Relaxed structures from a DFT study of the step Mo(CO)6 → Mo(CO)5* + CO on hydroxylated monoclinic HfO2(-111), with 2.3 terminal OH and 2.3 bridging OH per nm²

They can include metastable forms, forms that only their symmetry keeps from distorting, and reference structures, such as a clean host or a free molecule. Many lattices were held, and may come from another functional. Learned potentials proposed many of the starting structures, and made any amorphous part.

A slab (12 H, 36 Hf and 78 O atoms), relaxed in r2SCAN+rVV10 with the first 45 atoms held:
126
Lattice="11.8704 0 0 -4.9449 11.0328 0 0 0 21" pbc="T T F"
H 0.148 4.439 4.75
H 5.751 0.775 4.754
H 6.411 8.122 4.751
O 6.536 0.742 5.306
O 0.933 4.409 5.303
O 7.196 8.091 5.304
H 7.313 2.317 5.539
H 1.708 5.995 5.537
H -3.897 9.674 5.537
O 7.827 3.063 5.944
O 2.221 6.74 5.943
O -3.384 10.418 5.944
O 10.59 0.437 6.467
O 4.985 4.115 6.467
O -0.62 7.793 6.467
O 4.18 0.523 6.641
O -1.425 4.201 6.641
O 4.84 7.878 6.641
Hf 9.5 2.307 7.013
Hf 3.895 5.984 7.013
Hf -1.71 9.662 7.013
O 1.743 1.992 7.059
O 8.008 5.67 7.058
O 2.403 9.348 7.057
Hf 6.26 0.164 7.235
Hf 3.756 2.563 7.218
Hf 0.655 3.841 7.234
Hf -1.849 6.241 7.217
Hf 6.92 7.519 7.234
Hf 4.416 9.918 7.217
O 8.253 0.694 7.278
O 2.648 4.372 7.278
O -2.957 8.05 7.277
Hf 0.508 0.409 7.537
Hf 6.774 4.087 7.537
Hf 1.168 7.764 7.537
O 5.817 2.115 7.938
O 0.213 5.793 7.937
O 6.478 9.47 7.937
O -0.555 2.245 8.128
O 5.71 5.923 8.128
O 0.105 9.6 8.128
O 8.502 3.201 8.479
O 2.897 6.879 8.478
O -2.708 10.556 8.478
O 3.699 2.766 9.186
O -1.906 6.444 9.185
O 4.359 10.121 9.185
O 6.611 0.15 9.534
O 1.006 3.828 9.534
O 7.271 7.505 9.533
O 0.206 0.298 9.687
O 6.471 3.976 9.688
O 0.866 7.653 9.687
Hf 5.49 1.979 10.045
Hf -0.115 5.657 10.044
Hf 6.151 9.334 10.044
Hf -0.269 2.278 10.293
Hf 5.997 5.956 10.293
Hf 0.391 9.633 10.293
O 4.225 0.413 10.37
O 9.623 1.684 10.424
O -1.381 4.091 10.368
O 4.018 5.362 10.425
O 4.885 7.769 10.37
O -1.587 9.039 10.426
Hf 8.511 3.495 10.502
Hf 2.906 7.173 10.502
Hf -2.7 10.851 10.502
Hf 8.359 0.118 10.735
Hf 2.754 3.796 10.735
Hf -2.851 7.473 10.735
O 1.768 1.797 11.102
O 8.033 5.475 11.102
O 2.428 9.152 11.102
O 7.236 1.95 11.253
O 1.632 5.628 11.252
O -3.974 9.305 11.253
O 4.548 3.012 11.592
O -1.056 6.689 11.591
O 5.209 10.367 11.591
O -0.28 2.531 12.324
O 5.984 6.208 12.324
O 0.38 9.887 12.324
O 8.796 3.528 12.669
O 3.191 7.206 12.669
O -2.414 10.883 12.669
O 2.423 3.657 12.831
O -3.182 7.334 12.831
O 3.083 11.011 12.831
Hf 1.464 1.684 13.259
Hf 7.73 5.362 13.259
Hf 2.125 9.039 13.258
O 5.59 1.394 13.478
Hf 7.586 1.929 13.546
O -0.015 5.071 13.479
Hf 1.981 5.607 13.546
O 6.25 8.749 13.478
Hf -3.624 9.284 13.546
Hf 4.489 3.212 13.557
Hf -1.116 6.89 13.556
Hf 5.149 10.567 13.556
O 0.238 0.094 13.754
Hf -1.264 3.47 13.781
O 6.503 3.772 13.753
Hf 5.002 7.148 13.781
O 0.898 7.45 13.754
Hf -0.603 10.825 13.781
O 9.657 1.571 14.147
O 4.052 5.249 14.146
O -1.553 8.926 14.146
O 3.261 1.663 14.318
O -2.344 5.34 14.318
O 3.921 9.018 14.318
O 0.413 2.719 14.84
O 6.679 6.396 14.84
O 1.074 10.074 14.84
H 0.929 3.472 15.24
H 7.195 7.15 15.24
H 1.59 10.827 15.24
O 7.296 1.331 15.471
O 1.691 5.009 15.471
O 7.956 8.686 15.471
H 8.081 1.293 16.023
H 2.478 4.966 16.021
H -3.129 8.648 16.023

A slab (12 H, 36 Hf and 78 O atoms), relaxed in rev-vdW-DF2 with the first 45 atoms held:
126
Lattice="11.8704 0 0 -4.9449 11.0328 0 0 0 21" pbc="T T F"
H 0.148 4.439 4.75
H 5.751 0.775 4.754
H 6.411 8.122 4.751
O 6.536 0.742 5.306
O 0.933 4.409 5.303
O 7.196 8.091 5.304
H 7.313 2.317 5.539
H 1.708 5.995 5.537
H -3.897 9.674 5.537
O 7.827 3.063 5.944
O 2.221 6.74 5.943
O -3.384 10.418 5.944
O 10.59 0.437 6.467
O 4.985 4.115 6.467
O -0.62 7.793 6.467
O 4.18 0.523 6.641
O -1.425 4.201 6.641
O 4.84 7.878 6.641
Hf 9.5 2.307 7.013
Hf 3.895 5.984 7.013
Hf -1.71 9.662 7.013
O 1.743 1.992 7.059
O 8.008 5.67 7.058
O 2.403 9.348 7.057
Hf 6.26 0.164 7.235
Hf 3.756 2.563 7.218
Hf 0.655 3.841 7.234
Hf -1.849 6.241 7.217
Hf 6.92 7.519 7.234
Hf 4.416 9.918 7.217
O 8.253 0.694 7.278
O 2.648 4.372 7.278
O -2.957 8.05 7.277
Hf 0.508 0.409 7.537
Hf 6.774 4.087 7.537
Hf 1.168 7.764 7.537
O 5.817 2.115 7.938
O 0.213 5.793 7.937
O 6.478 9.47 7.937
O -0.555 2.245 8.128
O 5.71 5.923 8.128
O 0.105 9.6 8.128
O 8.502 3.201 8.479
O 2.897 6.879 8.478
O -2.708 10.556 8.478
O 3.695 2.766 9.199
O -1.911 6.443 9.198
O 4.354 10.12 9.199
O 6.615 0.151 9.547
O 1.01 3.828 9.547
O 7.275 7.506 9.547
O 0.206 0.295 9.702
O 6.471 3.972 9.703
O 0.866 7.65 9.702
Hf 5.49 1.978 10.058
Hf -0.115 5.655 10.057
Hf 6.151 9.333 10.058
Hf -0.266 2.278 10.316
Hf 5.999 5.956 10.316
Hf 0.394 9.633 10.316
O 4.222 0.411 10.388
O 9.623 1.678 10.441
O -1.384 4.089 10.388
O 4.018 5.356 10.44
O 4.882 7.767 10.389
O -1.587 9.033 10.441
Hf 8.505 3.489 10.52
Hf 2.9 7.166 10.52
Hf -2.705 10.844 10.52
Hf 8.358 0.112 10.767
Hf 2.752 3.79 10.767
Hf -2.853 7.467 10.767
O 1.766 1.793 11.134
O 8.031 5.471 11.134
O 2.426 9.149 11.134
O 7.232 1.943 11.289
O 1.627 5.621 11.289
O -3.978 9.298 11.288
O 4.553 3.006 11.627
O -1.052 6.682 11.627
O 5.213 10.36 11.627
O -0.289 2.524 12.362
O 5.976 6.201 12.362
O 0.372 9.88 12.362
O 8.799 3.521 12.705
O 3.194 7.199 12.705
O -2.411 10.876 12.705
O 2.423 3.649 12.876
O -3.182 7.326 12.876
O 3.083 11.003 12.876
Hf 1.464 1.676 13.305
Hf 7.73 5.353 13.305
Hf 2.125 9.031 13.305
O 5.591 1.383 13.525
O -0.014 5.061 13.525
O 6.251 8.738 13.524
Hf 7.588 1.923 13.602
Hf 4.487 3.2 13.604
Hf 1.982 5.601 13.602
Hf -1.118 6.878 13.604
Hf -3.623 9.278 13.602
Hf 5.148 10.555 13.604
O 0.237 0.088 13.813
Hf -1.264 3.457 13.842
O 6.502 3.765 13.813
Hf 5.001 7.135 13.842
O 0.897 7.443 13.813
Hf -0.604 10.812 13.842
O 9.654 1.561 14.213
O 4.049 5.238 14.213
O -1.556 8.916 14.213
O 3.26 1.651 14.384
O -2.346 5.329 14.384
O 3.92 9.006 14.384
O 0.418 2.709 14.903
O 6.683 6.386 14.903
O 1.078 10.064 14.903
H 0.938 3.475 15.309
H 7.204 7.153 15.308
H 1.599 10.83 15.309
O 7.287 1.317 15.537
O 1.682 4.995 15.537
O 7.948 8.672 15.537
H 8.077 1.279 16.101
H 2.473 4.955 16.101
H -3.132 8.633 16.101

A slab (12 H, 36 Hf and 78 O atoms), relaxed in PBEsol with the first 45 atoms held:
126
Lattice="11.8704 0 0 -4.9449 11.0328 0 0 0 21" pbc="T T F"
H 0.148 4.439 4.75
H 5.751 0.775 4.754
H 6.411 8.122 4.751
O 6.536 0.742 5.306
O 0.933 4.409 5.303
O 7.196 8.091 5.304
H 7.313 2.317 5.539
H 1.708 5.995 5.537
H -3.897 9.674 5.537
O 7.827 3.063 5.944
O 2.221 6.74 5.943
O -3.384 10.418 5.944
O 10.59 0.437 6.467
O 4.985 4.115 6.467
O -0.62 7.793 6.467
O 4.18 0.523 6.641
O -1.425 4.201 6.641
O 4.84 7.878 6.641
Hf 9.5 2.307 7.013
Hf 3.895 5.984 7.013
Hf -1.71 9.662 7.013
O 1.743 1.992 7.059
O 8.008 5.67 7.058
O 2.403 9.348 7.057
Hf 6.26 0.164 7.235
Hf 3.756 2.563 7.218
Hf 0.655 3.841 7.234
Hf -1.849 6.241 7.217
Hf 6.92 7.519 7.234
Hf 4.416 9.918 7.217
O 8.253 0.694 7.278
O 2.648 4.372 7.278
O -2.957 8.05 7.277
Hf 0.508 0.409 7.537
Hf 6.774 4.087 7.537
Hf 1.168 7.764 7.537
O 5.817 2.115 7.938
O 0.213 5.793 7.937
O 6.478 9.47 7.937
O -0.555 2.245 8.128
O 5.71 5.923 8.128
O 0.105 9.6 8.128
O 8.502 3.201 8.479
O 2.897 6.879 8.478
O -2.708 10.556 8.478
O 3.701 2.772 9.186
O -1.905 6.447 9.185
O 4.36 10.125 9.185
O 6.612 0.154 9.534
O 1.007 3.832 9.535
O 7.272 7.509 9.535
O 0.209 0.299 9.686
O 6.475 3.977 9.686
O 0.87 7.654 9.686
Hf 5.49 1.976 10.039
Hf -0.115 5.654 10.038
Hf 6.15 9.331 10.038
Hf -0.265 2.282 10.293
Hf 6 5.96 10.293
Hf 0.395 9.638 10.293
O 4.221 0.414 10.36
O 9.626 1.687 10.434
O -1.384 4.091 10.359
O 4.02 5.365 10.433
O 4.882 7.769 10.361
O -1.585 9.043 10.434
Hf 8.507 3.496 10.505
Hf 2.901 7.174 10.505
Hf -2.704 10.852 10.505
Hf 8.361 0.122 10.739
Hf 2.756 3.8 10.739
Hf -2.849 7.477 10.739
O 1.762 1.799 11.107
O 8.027 5.477 11.107
O 2.422 9.155 11.107
O 7.236 1.949 11.258
O 1.63 5.627 11.258
O -3.975 9.304 11.258
O 4.55 3.009 11.589
O -1.056 6.684 11.589
O 5.21 10.363 11.589
O -0.282 2.546 12.324
O 5.982 6.222 12.325
O 0.378 9.901 12.324
O 8.795 3.532 12.673
O 3.19 7.209 12.673
O -2.415 10.887 12.673
O 2.429 3.662 12.829
O -3.176 7.339 12.829
O 3.089 11.017 12.829
Hf 1.461 1.69 13.266
Hf 7.727 5.368 13.266
Hf 2.122 9.045 13.266
O 5.593 1.405 13.495
Hf 7.59 1.936 13.54
O -0.013 5.082 13.494
Hf 1.985 5.613 13.54
O 6.253 8.76 13.493
Hf -3.62 9.291 13.54
Hf 4.487 3.212 13.554
Hf -1.118 6.89 13.554
Hf 5.148 10.567 13.554
O 0.238 0.098 13.764
Hf -1.258 3.472 13.792
O 6.503 3.775 13.764
Hf 5.008 7.15 13.792
O 0.898 7.453 13.764
Hf -0.597 10.827 13.792
O 9.654 1.576 14.159
O 4.049 5.254 14.158
O -1.556 8.931 14.159
O 3.264 1.668 14.316
O -2.341 5.346 14.316
O 3.924 9.024 14.316
O 0.423 2.737 14.835
O 6.689 6.415 14.835
O 1.084 10.092 14.835
H 0.956 3.531 15.217
H 7.221 7.209 15.216
H 1.616 10.887 15.216
O 7.298 1.262 15.454
O 1.691 4.94 15.453
O 7.957 8.617 15.453
H 8.111 1.193 15.981
H 2.503 4.873 15.983
H -3.101 8.55 15.982

A slab (5 C, 12 H, 36 Hf, 1 Mo and 83 O atoms), relaxed in r2SCAN+rVV10 with the first 45 atoms held:
137
Lattice="11.8704 0 0 -4.9449 11.0328 0 0 0 25" pbc="T T F"
H 5.751 0.775 4.754
H 0.148 4.439 4.75
H 6.411 8.122 4.751
O 6.536 0.742 5.306
O 0.933 4.409 5.303
O 7.196 8.091 5.304
H 7.313 2.317 5.539
H 1.708 5.995 5.537
H -3.897 9.674 5.537
O 7.827 3.063 5.944
O 2.221 6.74 5.943
O -3.384 10.418 5.944
O 10.59 0.437 6.467
O 4.985 4.115 6.467
O -0.62 7.793 6.467
O 4.18 0.523 6.641
O -1.425 4.201 6.641
O 4.84 7.878 6.641
Hf 9.5 2.307 7.013
Hf 3.895 5.984 7.013
Hf -1.71 9.662 7.013
O 1.743 1.992 7.059
O 8.008 5.67 7.058
O 2.403 9.348 7.057
Hf 6.26 0.164 7.235
Hf 3.756 2.563 7.218
Hf 0.655 3.841 7.234
Hf -1.849 6.241 7.217
Hf 6.92 7.519 7.234
Hf 4.416 9.918 7.217
O 8.253 0.694 7.278
O 2.648 4.372 7.278
O -2.957 8.05 7.277
Hf 0.508 0.409 7.537
Hf 6.774 4.087 7.537
Hf 1.168 7.764 7.537
O 5.817 2.116 7.938
O 0.213 5.793 7.937
O 6.478 9.47 7.937
O -0.556 2.245 8.128
O 5.71 5.923 8.128
O 0.104 9.6 8.128
O 8.502 3.201 8.478
O 2.897 6.879 8.478
O -2.708 10.556 8.478
O 3.699 2.773 9.19
O -1.904 6.439 9.181
O 4.356 10.118 9.183
O 6.609 0.153 9.536
O 1.012 3.829 9.541
O 7.27 7.503 9.53
O 0.206 0.304 9.689
O 6.471 3.977 9.69
O 0.865 7.65 9.685
Hf -0.107 5.652 10.041
Hf 6.148 9.334 10.039
Hf 5.483 1.987 10.055
Hf -0.269 2.287 10.312
Hf 5.995 5.956 10.294
Hf 0.39 9.635 10.29
O 4.223 0.415 10.362
O 9.626 1.68 10.431
O -1.382 4.091 10.354
O 4.023 5.362 10.437
O 4.884 7.766 10.365
O -1.589 9.042 10.417
Hf 8.518 3.489 10.497
Hf 2.903 7.17 10.5
Hf -2.702 10.86 10.497
Hf 8.357 0.113 10.729
Hf -2.846 7.478 10.715
Hf 2.763 3.792 10.755
O 1.761 1.805 11.109
O 8.037 5.47 11.09
O 2.423 9.147 11.095
O -3.979 9.309 11.242
O 7.242 1.952 11.255
O 1.633 5.626 11.264
O 4.544 2.997 11.614
O -1.049 6.689 11.58
O 5.202 10.353 11.586
O -0.287 2.568 12.346
O 6.006 6.233 12.333
O 0.373 9.883 12.319
O -2.416 10.872 12.643
O 8.82 3.54 12.68
O 3.198 7.21 12.667
O -3.185 7.349 12.799
O 3.066 10.998 12.818
O 2.437 3.663 12.859
Hf 7.755 5.358 13.212
Hf 1.449 1.682 13.254
Hf 2.121 9.047 13.255
O 5.592 1.398 13.496
Hf 7.594 1.924 13.523
O -0.013 5.074 13.525
Hf -1.105 6.913 13.539
O 6.255 8.729 13.489
Hf -3.624 9.29 13.503
Hf 5.145 10.56 13.548
Hf 4.48 3.197 13.611
Hf 1.979 5.606 13.567
O 0.235 0.084 13.734
O 6.517 3.786 13.704
Hf 4.977 7.152 13.769
O 0.908 7.453 13.756
Hf -0.611 10.829 13.779
Hf -1.27 3.477 13.859
O 9.665 1.53 14.079
O -1.565 8.935 14.145
O 4.073 5.281 14.157
O 3.239 1.62 14.29
O -2.341 5.407 14.27
O 3.918 9.014 14.318
O 1.071 10.078 14.834
O 0.431 2.698 14.852
O 6.738 6.414 14.922
H 7.246 7.265 15.165
H 1.588 10.828 15.235
H 0.949 3.438 15.27
O 7.951 8.663 15.439
O 7.331 1.334 15.454
O 1.723 4.993 15.487
H 8.134 1.271 15.98
H 2.508 4.95 16.042
H -3.114 8.642 15.965
O 4.875 3.148 16.057
O 9.457 3.477 16.195
C 5.661 3.932 16.408
C 8.526 4.137 16.44
Mo 6.992 5.303 16.979
C 8.431 6.664 17.584
C 5.466 6.528 17.688
O -2.602 7.342 17.971
O 4.627 7.166 18.127
C 7.09 4.453 18.755
O 7.141 3.951 19.789

A slab (5 C, 12 H, 36 Hf, 1 Mo and 83 O atoms), relaxed in rev-vdW-DF2 with the first 45 atoms held:
137
Lattice="11.8704 0 0 -4.9449 11.0328 0 0 0 25" pbc="T T F"
H 5.751 0.775 4.754
H 0.148 4.439 4.75
H 6.411 8.122 4.751
O 6.536 0.742 5.306
O 0.933 4.409 5.303
O 7.196 8.091 5.304
H 7.313 2.317 5.539
H 1.708 5.995 5.537
H -3.897 9.674 5.537
O 7.827 3.063 5.944
O 2.221 6.74 5.943
O -3.384 10.418 5.944
O 10.59 0.437 6.467
O 4.985 4.115 6.467
O -0.62 7.793 6.467
O 4.18 0.523 6.641
O -1.425 4.201 6.641
O 4.84 7.878 6.641
Hf 9.5 2.307 7.013
Hf 3.895 5.984 7.013
Hf -1.71 9.662 7.013
O 1.743 1.992 7.059
O 8.008 5.67 7.058
O 2.403 9.348 7.057
Hf 6.26 0.164 7.235
Hf 3.756 2.563 7.218
Hf 0.655 3.841 7.234
Hf -1.849 6.241 7.217
Hf 6.92 7.519 7.234
Hf 4.416 9.918 7.217
O 8.253 0.694 7.278
O 2.648 4.372 7.278
O -2.957 8.05 7.277
Hf 0.508 0.409 7.537
Hf 6.774 4.087 7.537
Hf 1.168 7.764 7.537
O 5.817 2.116 7.938
O 0.213 5.793 7.937
O 6.478 9.47 7.937
O -0.556 2.245 8.128
O 5.71 5.923 8.128
O 0.104 9.6 8.128
O 8.502 3.201 8.478
O 2.897 6.879 8.478
O -2.708 10.556 8.478
O 3.696 2.774 9.203
O -1.908 6.439 9.195
O 4.352 10.117 9.196
O 6.613 0.154 9.55
O 7.274 7.503 9.544
O 1.016 3.829 9.555
O 0.206 0.3 9.705
O 6.472 3.973 9.705
O 0.865 7.647 9.7
Hf 5.484 1.986 10.069
Hf -0.106 5.651 10.055
Hf 6.149 9.332 10.052
Hf -0.266 2.286 10.335
Hf 5.998 5.956 10.319
Hf 0.394 9.634 10.313
O 4.22 0.413 10.38
O 9.626 1.675 10.447
O -1.385 4.09 10.375
O 4.881 7.764 10.385
O -1.589 9.036 10.433
Hf 8.512 3.482 10.515
O 4.023 5.356 10.452
Hf 2.898 7.164 10.518
Hf -2.707 10.852 10.516
Hf -2.847 7.471 10.749
Hf 8.356 0.107 10.761
Hf 2.762 3.787 10.787
O 1.76 1.801 11.139
O 8.035 5.467 11.124
O 2.422 9.143 11.127
O 7.238 1.945 11.292
O 1.629 5.62 11.3
O -3.983 9.301 11.278
O -1.046 6.682 11.616
O 5.208 10.347 11.621
O 4.549 2.992 11.651
O -0.293 2.561 12.382
O 5.997 6.222 12.373
O 0.366 9.878 12.356
O 8.821 3.533 12.714
O 3.202 7.204 12.704
O -2.412 10.865 12.677
O -3.185 7.339 12.847
O 2.436 3.654 12.903
O 3.068 10.99 12.862
Hf 1.45 1.674 13.298
Hf 7.754 5.348 13.262
Hf 2.121 9.039 13.302
O 5.594 1.387 13.542
O 6.257 8.718 13.533
Hf 7.596 1.917 13.579
O -0.011 5.063 13.567
Hf 1.982 5.599 13.624
Hf -1.107 6.899 13.587
Hf -3.621 9.285 13.556
Hf 5.144 10.548 13.596
Hf 4.479 3.185 13.659
O 0.233 0.079 13.788
O 6.517 3.778 13.775
Hf 4.977 7.139 13.831
O 0.906 7.446 13.813
Hf -0.611 10.815 13.84
Hf -1.269 3.463 13.914
O 9.664 1.525 14.148
O 4.069 5.269 14.222
O -1.567 8.923 14.21
O -2.343 5.389 14.339
O 3.238 1.608 14.354
O 3.916 9.003 14.385
O 0.436 2.689 14.912
O 1.075 10.066 14.895
O 6.74 6.408 14.993
H 7.253 7.274 15.239
H 0.957 3.442 15.336
H 1.599 10.831 15.302
O 7.325 1.303 15.516
O 7.94 8.668 15.504
O 1.709 4.982 15.554
H -3.124 8.647 16.047
H 8.131 1.239 16.056
H 2.491 4.943 16.13
O 4.856 3.139 16.155
O 9.451 3.477 16.334
C 5.64 3.938 16.502
C 8.515 4.149 16.561
Mo 6.966 5.322 17.074
C 8.393 6.679 17.713
C 5.434 6.546 17.765
O -2.645 7.36 18.132
O 4.587 7.191 18.203
C 7.047 4.479 18.859
O 7.09 3.977 19.903

A slab (5 C, 12 H, 36 Hf, 1 Mo and 83 O atoms), relaxed in PBEsol with the first 45 atoms held:
137
Lattice="11.8704 0 0 -4.9449 11.0328 0 0 0 25" pbc="T T F"
H 5.751 0.775 4.754
H 0.148 4.439 4.75
H 6.411 8.122 4.751
O 6.536 0.742 5.306
O 0.933 4.409 5.303
O 7.196 8.091 5.304
H 7.313 2.317 5.539
H 1.708 5.995 5.537
H -3.897 9.674 5.537
O 7.827 3.063 5.944
O 2.221 6.74 5.943
O -3.384 10.418 5.944
O 10.59 0.437 6.467
O 4.985 4.115 6.467
O -0.62 7.793 6.467
O 4.18 0.523 6.641
O -1.425 4.201 6.641
O 4.84 7.878 6.641
Hf 9.5 2.307 7.013
Hf 3.895 5.984 7.013
Hf -1.71 9.662 7.013
O 1.743 1.992 7.059
O 8.008 5.67 7.058
O 2.403 9.348 7.057
Hf 6.26 0.164 7.235
Hf 3.756 2.563 7.218
Hf 0.655 3.841 7.234
Hf -1.849 6.241 7.217
Hf 6.92 7.519 7.234
Hf 4.416 9.918 7.217
O 8.253 0.694 7.278
O 2.648 4.372 7.278
O -2.957 8.05 7.277
Hf 0.508 0.409 7.537
Hf 6.774 4.087 7.537
Hf 1.168 7.764 7.537
O 5.817 2.116 7.938
O 0.213 5.793 7.937
O 6.478 9.47 7.937
O -0.556 2.245 8.128
O 5.71 5.923 8.128
O 0.104 9.6 8.128
O 8.502 3.201 8.478
O 2.897 6.879 8.478
O -2.708 10.556 8.478
O 3.701 2.778 9.189
O -1.903 6.443 9.182
O 4.358 10.122 9.183
O 6.61 0.157 9.537
O 1.012 3.833 9.542
O 7.271 7.507 9.532
O 0.209 0.304 9.688
O 6.476 3.978 9.689
O 0.869 7.651 9.684
Hf 5.483 1.984 10.049
Hf -0.107 5.65 10.035
Hf 6.148 9.331 10.033
Hf -0.265 2.291 10.311
O -1.385 4.092 10.347
Hf 6 5.961 10.298
Hf 0.394 9.639 10.29
O 4.219 0.415 10.352
O 9.627 1.684 10.438
O 4.026 5.366 10.447
O 4.881 7.766 10.357
O -1.587 9.045 10.425
Hf 8.513 3.491 10.501
Hf 2.9 7.172 10.503
Hf -2.705 10.86 10.5
Hf 8.359 0.118 10.733
Hf -2.844 7.482 10.722
Hf 2.765 3.797 10.757
O 1.755 1.807 11.111
O 8.03 5.473 11.1
O 2.419 9.15 11.099
O -3.979 9.307 11.248
O 7.242 1.951 11.259
O 1.634 5.626 11.268
O 4.545 2.994 11.611
O -1.048 6.687 11.577
O 5.205 10.35 11.583
O -0.29 2.577 12.344
O 6.007 6.249 12.34
O 0.372 9.897 12.319
O -2.417 10.877 12.647
O 8.815 3.544 12.682
O 3.199 7.216 12.671
O -3.178 7.35 12.803
O 3.074 11.004 12.815
O 2.44 3.665 12.852
Hf 7.751 5.361 13.228
Hf 1.446 1.688 13.26
Hf 2.118 9.053 13.26
O 5.595 1.406 13.502
Hf 7.597 1.93 13.518
O -0.011 5.084 13.527
Hf -1.106 6.91 13.535
O 6.259 8.741 13.505
Hf -3.618 9.297 13.496
Hf 5.144 10.561 13.545
Hf 4.477 3.196 13.606
Hf 1.984 5.612 13.555
O 0.235 0.088 13.744
O 6.514 3.787 13.716
Hf 4.982 7.156 13.785
O 0.907 7.456 13.762
Hf -0.604 10.83 13.789
Hf -1.262 3.476 13.862
O 9.662 1.539 14.095
O 4.065 5.285 14.161
O -1.567 8.938 14.153
O 3.243 1.625 14.287
O -2.336 5.401 14.273
O 3.921 9.021 14.316
O 0.441 2.722 14.843
O 1.083 10.096 14.826
O 6.737 6.434 14.932
H 0.975 3.511 15.233
H 7.273 7.32 15.177
H 1.617 10.888 15.208
O 7.321 1.259 15.433
O 7.956 8.606 15.423
O 1.714 4.92 15.461
H -3.086 8.547 15.931
H 8.137 1.19 15.957
H 2.518 4.843 16.002
O 4.857 3.164 16.087
O 9.421 3.495 16.263
C 5.639 3.972 16.411
C 8.494 4.184 16.466
Mo 6.955 5.35 16.979
C 8.345 6.697 17.662
C 5.454 6.51 17.777
O -2.723 7.381 18.13
O 4.635 7.105 18.326
C 7.054 4.476 18.731
O 7.108 3.953 19.764
